Relaxed structures: Ibam SiS2(110) on Fd-3m Ge(110)

3 cells of SiS2(110) on 4 of Ge(110), with [1-1-3] along [1-1-1]; the film is strained by +2.8% and −3.4% in the plane and +0.0% along its normal. The learned potential PET-MAD placed the film on the substrate, for up to three pairs of terminations. DFT then relaxed up to 6 Å on each side of the interface, with the rest of the substrate held and the rest of the film rigid, and the same atoms of each slab alone.

The interface (88 Ge, 8 H, 48 S and 24 Si atoms), relaxed in r2SCAN+rVV10:
168
Lattice="8.0016 5.658 0 -8.0016 5.658 0 0 0 56" pbc="T T F"
H 0.011 1.942 7.448
H -6 5.136 7.444
H -1.999 5.136 7.444
H 2.001 5.136 7.444
H 6.002 5.136 7.444
H -3.99 7.6 7.448
H 0.011 7.6 7.448
H 4.012 7.6 7.448
Ge -3.997 2.852 8.69
Ge 0.004 2.852 8.69
Ge 4.005 2.852 8.69
Ge -1.997 4.229 8.69
Ge 2.004 4.229 8.69
Ge 0.004 8.509 8.69
Ge -1.997 9.887 8.69
Ge 2.004 9.887 8.69
Ge 0.004 1.418 10.661
Ge -5.998 5.659 10.662
Ge -1.997 5.659 10.662
Ge 2.004 5.659 10.662
Ge 6.005 5.659 10.662
Ge -3.997 7.076 10.661
Ge 0.004 7.076 10.661
Ge 4.005 7.076 10.661
Ge -3.999 2.829 12.664
Ge 0.002 2.829 12.664
Ge -5.999 4.246 12.664
Ge -1.998 4.246 12.664
Ge 2.003 4.246 12.664
Ge 6.004 4.246 12.664
Ge -3.999 8.487 12.664
Ge 0.002 8.487 12.664
Ge 0 1.414 14.665
Ge -6.001 5.658 14.665
Ge -2 5.658 14.665
Ge 2 5.658 14.665
Ge 6.001 5.658 14.665
Ge -4.001 7.072 14.665
Ge 0 7.073 14.665
Ge 4.001 7.072 14.665
Ge -4.001 2.829 16.665
Ge 0 2.829 16.665
Ge 4.001 2.829 16.665
Ge -6.001 4.244 16.665
Ge -2 4.244 16.665
Ge 2 4.244 16.665
Ge 6.001 4.244 16.665
Ge 0 8.487 16.665
Ge 0 1.414 18.665
Ge -6.001 5.658 18.665
Ge -2 5.658 18.665
Ge 2 5.658 18.665
Ge 6.001 5.658 18.665
Ge -4.001 7.072 18.665
Ge 0 7.073 18.665
Ge 4.001 7.072 18.665
Ge -4.001 2.829 20.666
Ge 0 2.829 20.666
Ge 4.001 2.829 20.666
Ge -6.001 4.244 20.666
Ge -2 4.244 20.666
Ge 2 4.244 20.666
Ge 6.001 4.244 20.666
Ge 0 8.487 20.666
Ge 0 1.414 22.666
Ge -6.001 5.658 22.666
Ge -2 5.658 22.666
Ge 2 5.658 22.666
Ge 6.001 5.658 22.666
Ge -4.001 7.072 22.666
Ge 0 7.073 22.666
Ge 4.001 7.072 22.666
Ge -4.002 2.839 24.664
Ge 0.005 2.841 24.659
Ge 3.994 2.842 24.658
Ge -6.002 4.253 24.675
Ge -1.996 4.252 24.673
Ge 1.999 4.269 24.685
Ge 5.995 4.252 24.673
Ge 0 8.497 24.664
Ge -0.009 1.362 26.644
Ge -3.995 7.015 26.639
Ge -6.004 5.616 26.708
Ge -1.984 5.629 26.696
Ge 2 5.633 26.729
Ge 5.983 5.629 26.698
Ge 0.004 7.071 26.692
Ge 3.995 7.072 26.694
Ge -0.012 3.205 28.194
Ge 4.01 3.196 28.19
Ge -3.994 3.286 28.249
Ge -0.007 8.943 28.246
Ge 2.002 4.393 28.929
Ge -1.961 4.499 28.948
Ge 5.957 4.489 28.945
Ge -6.003 4.528 28.994
S -0.618 1.386 31.038
S -3.43 7.048 31.049
S 1.961 7.079 31.027
S -3.36 3.39 32.145
S -0.697 9.056 32.169
S 1.971 3.422 32.314
Si -2.023 1.799 32.581
Si -2.033 7.463 32.598
Si 0.64 7.472 32.628
Si 3.304 7.467 32.612
Si 0.645 1.816 32.695
Si -4.703 7.476 32.698
S -0.698 5.863 32.993
S 4.642 5.856 32.967
S -6.029 5.88 33.136
S -0.753 2.213 34.234
S -3.313 7.876 34.243
S 1.981 7.865 34.228
S -3.362 4.375 35.783
S 1.973 4.373 35.785
S -0.693 10.033 35.783
S -6.029 6.39 36.935
S -0.694 6.39 36.935
S 4.64 6.39 36.935
Si -4.696 4.801 37.376
Si -2.027 4.801 37.378
Si 0.638 4.801 37.376
Si 3.307 4.801 37.378
Si 5.973 4.801 37.376
Si 0.64 10.459 37.378
S -0.695 3.211 37.82
S -3.362 8.869 37.82
S 1.972 8.869 37.82
S -3.362 5.199 38.975
S 1.972 5.199 38.975
S 7.306 5.2 38.975
S 1.974 1.491 40.589
S -0.693 7.149 40.589
S 4.641 7.149 40.589
S -0.694 3.485 41.743
S 4.64 3.485 41.743
S 1.973 9.143 41.743
Si -2.027 1.895 42.186
Si 0.638 1.895 42.184
Si -4.694 7.553 42.186
Si -2.029 7.553 42.184
Si 0.64 7.553 42.186
Si 3.305 7.553 42.184
S -3.362 5.964 42.629
S 1.972 5.964 42.629
S 7.307 5.964 42.629
S 1.972 2.294 43.783
S -0.695 7.952 43.783
S 4.639 7.952 43.783
S -6.03 4.482 45.378
S -0.695 4.482 45.378
S 4.639 4.482 45.378
S -0.696 0.841 46.566
S -3.363 6.499 46.566
S 1.971 6.499 46.566
Si -4.699 4.9 46.971
Si -2.031 4.899 46.969
Si 0.635 4.9 46.971
Si 3.303 4.899 46.969
Si 5.97 4.9 46.971
Si 0.636 10.557 46.969
S -3.364 3.309 47.402
S 1.97 3.309 47.402
S -0.697 8.967 47.402
S -6.032 5.301 48.57
S -0.698 5.301 48.57
S 4.637 5.301 48.57

The strained slab of Ibam SiS2(110) alone (48 S and 24 Si atoms), relaxed in r2SCAN+rVV10:
72
Lattice="8.0016 5.658 0 -8.0016 5.658 0 0 0 30.72" pbc="T T F"
S -0.698 1.387 6.588
S -3.365 7.045 6.587
S 1.97 7.045 6.587
S -3.365 3.382 7.741
S 1.969 3.382 7.742
S -0.698 9.04 7.741
Si -2.03 1.795 8.182
Si 0.635 1.795 8.183
Si -4.697 7.453 8.182
Si -2.032 7.453 8.182
Si 0.637 7.453 8.182
Si 3.302 7.453 8.182
S -6.032 5.856 8.601
S -0.698 5.856 8.6
S 4.637 5.856 8.6
S -0.698 2.218 9.778
S -3.365 7.876 9.778
S 1.97 7.876 9.778
S -3.361 4.399 11.357
S 1.973 4.399 11.357
S -0.694 10.057 11.357
S -6.029 6.419 12.506
S -0.694 6.419 12.506
S 4.64 6.419 12.506
Si -4.696 4.83 12.948
Si -2.027 4.83 12.949
Si 0.638 4.83 12.948
Si 3.307 4.83 12.949
Si 5.973 4.83 12.948
Si 0.64 10.488 12.949
S -0.695 3.24 13.392
S -3.362 8.898 13.392
S 1.972 8.898 13.392
S -3.362 5.229 14.547
S 1.972 5.229 14.547
S 7.307 5.229 14.547
S 1.974 1.52 16.16
S -0.693 7.178 16.16
S 4.641 7.178 16.16
S -0.694 3.514 17.315
S 4.64 3.514 17.315
S 1.973 9.172 17.315
Si -2.027 1.924 17.758
Si 0.638 1.925 17.756
Si -4.694 7.582 17.758
Si -2.029 7.583 17.756
Si 0.64 7.582 17.758
Si 3.305 7.582 17.756
S -3.362 5.993 18.201
S 1.972 5.993 18.201
S 7.307 5.993 18.201
S 1.972 2.323 19.355
S -0.695 7.981 19.355
S 4.639 7.981 19.355
S -6.03 4.512 20.95
S -0.695 4.512 20.95
S 4.639 4.512 20.95
S -0.696 0.87 22.138
S -3.363 6.528 22.138
S 1.971 6.528 22.138
Si -4.699 4.929 22.543
Si -2.031 4.928 22.541
Si 0.636 4.929 22.543
Si 3.303 4.928 22.541
Si 5.97 4.929 22.543
Si 0.636 10.586 22.541
S -3.364 3.338 22.973
S 1.97 3.338 22.973
S -0.697 8.996 22.973
S -6.032 5.33 24.142
S -0.698 5.33 24.142
S 4.637 5.33 24.142
